Relaxed structures: R3m InSe(0001) on R-3 La4Ti3O12(01-12)

7 cells of InSe(0001) on 2 of La4Ti3O12(01-12), with [41-50] along [20-2-1]; the film is strained by +4.3% and +0.5% in the plane and −1.6% along its normal. The learned potential PET-MAD placed the film on the substrate, for up to three pairs of terminations. DFT then relaxed up to 6 Å on each side of the interface, with the rest of the substrate held and the rest of the film rigid, and the same atoms of each slab alone.

The strained slab of R3m InSe(0001) alone (42 In and 42 Se atoms), relaxed in r2SCAN+rVV10:
84
Lattice="5.5496 9.2656 0 -5.5496 9.2656 0 0 0 35.84" pbc="T T F"
Se 0.489 1.49 7.006
Se -0.304 5.462 7.006
Se 2.869 8.109 7.006
Se -1.097 9.433 7.006
Se 2.074 12.08 7.006
Se -1.89 13.403 7.007
Se 1.281 16.051 7.006
In 1.305 3.713 8.223
In -2.659 5.037 8.223
In 0.513 7.685 8.223
In -3.45 9.007 8.223
In 3.685 10.332 8.223
In -0.279 11.655 8.223
In -1.072 15.626 8.223
In 1.305 3.713 11.019
In -2.659 5.037 11.019
In 0.512 7.684 11.019
In -3.451 9.008 11.02
In 3.683 10.331 11.019
In -0.28 11.655 11.02
In -1.073 15.626 11.02
Se 0.487 1.491 12.231
Se -0.306 5.462 12.231
Se 2.866 8.109 12.231
Se -1.099 9.433 12.231
Se 2.073 12.08 12.231
Se -1.891 13.404 12.231
Se 1.28 16.051 12.231
Se -1.105 3.248 15.307
Se 2.066 5.896 15.307
Se -1.898 7.219 15.307
Se 1.274 9.867 15.307
Se -2.69 11.19 15.307
Se 0.481 13.838 15.307
Se -0.312 17.808 15.307
In 0.504 1.499 16.522
In -0.289 5.47 16.522
In 2.882 8.117 16.522
In -1.082 9.441 16.522
In 2.089 12.088 16.522
In -1.875 13.412 16.522
In 1.297 16.059 16.522
In 0.51 1.507 19.317
In -0.283 5.478 19.317
In 2.889 8.126 19.317
In -1.075 9.449 19.317
In 2.096 12.096 19.317
In -1.868 13.42 19.317
In 1.303 16.067 19.317
Se -1.099 3.256 20.531
Se 2.073 5.903 20.531
Se -1.891 7.227 20.531
Se 1.28 9.874 20.531
Se -2.684 11.198 20.531
Se 0.487 13.845 20.531
Se -0.306 17.816 20.531
Se 1.274 3.69 23.607
Se -2.69 5.013 23.607
Se 0.481 7.66 23.607
Se -3.483 8.984 23.607
Se 3.652 10.308 23.607
Se -0.312 11.631 23.607
Se -1.105 15.602 23.607
In -1.082 3.264 24.822
In 2.089 5.911 24.822
In -1.875 7.235 24.822
In 1.296 9.882 24.822
In -2.668 11.206 24.822
In 0.504 13.853 24.822
In -0.289 17.824 24.822
In -1.076 3.265 27.617
In 2.095 5.913 27.617
In -1.869 7.236 27.617
In 1.302 9.884 27.617
In -2.662 11.207 27.617
In 0.509 13.855 27.617
In -0.284 17.826 27.617
Se 1.279 3.689 28.834
Se -2.685 5.013 28.834
Se 0.486 7.66 28.834
Se -3.478 8.984 28.834
Se 3.657 10.307 28.834
Se -0.307 11.631 28.834
Se -1.1 15.602 28.834
